Relaxed surfaces of SiSr2 (Fm-3m)

Miller indices refer to the conventional cell with roughly a = 7.6 Å. A slab's termination, or an adsorbate's site, needn't be the most stable one. Unless it was free, the lattice is the bulk crystal's, which may come from another functional.

A (111) slab (2 Si and 4 Sr atoms), relaxed in r2SCAN:
6
Lattice="5.3944 0 0 -2.6972 4.6717 0 0 0 22.0068" pbc="T T F"
Sr 2.697 1.557 7.681
Si 0 0 8.788
Sr 0 3.114 9.91
Sr 0 0 12.097
Si 0 3.114 13.219
Sr 2.697 1.557 14.326

A (111) slab with O added as an adsorbate (1 O, 2 Si and 4 Sr atoms), relaxed in r2SCAN with the first 3 atoms held:
7
Lattice="5.3944 0 0 -2.6972 4.6717 0 0 0 22.0068" pbc="T T F"
Sr 2.697 1.557 6.431
Si 0 0 7.538
Sr 0 3.114 8.66
Sr 2.681 4.653 10.981
Si 0.153 3.002 12.041
O 1.222 4.139 12.816
Sr 2.791 1.501 13.227

A (111) slab with O added as an adsorbate (1 O, 2 Si and 4 Sr atoms), relaxed in r2SCAN with the first 3 atoms held:
7
Lattice="5.3944 0 0 -2.6972 4.6717 0 0 0 22.0068" pbc="T T F"
Sr 2.697 1.557 6.431
Si 0 0 7.538
Sr 0 3.114 8.66
Sr 5.179 0.107 10.708
O 1.097 2.561 10.853
Si -0.213 3.207 11.901
Sr 2.426 1.724 12.721

A (111) slab with S added as an adsorbate (1 S, 2 Si and 4 Sr atoms), relaxed in r2SCAN with the first 3 atoms held:
7
Lattice="5.3944 0 0 -2.6972 4.6717 0 0 0 22.0068" pbc="T T F"
Sr 2.697 1.557 6.431
Si 0 0 7.538
Sr 0 3.114 8.66
Sr -2.611 4.626 10.886
Si 0.024 3.106 11.799
Sr 2.74 1.536 13.086
S -1.131 3.772 13.654

A (111) slab with S added as an adsorbate (1 S, 2 Si and 4 Sr atoms, net moment 2 μB), relaxed in r2SCAN with the first 3 atoms held:
7
Lattice="5.3944 0 0 -2.6972 4.6717 0 0 0 22.0068" pbc="T T F"
Sr 2.697 1.557 6.431
Si 0 0 7.538
Sr 0 3.114 8.66
Sr 2.669 4.655 11.229
Si -0.078 3.069 11.785
Sr 2.886 1.666 13.912
S 0.191 0.11 14.116
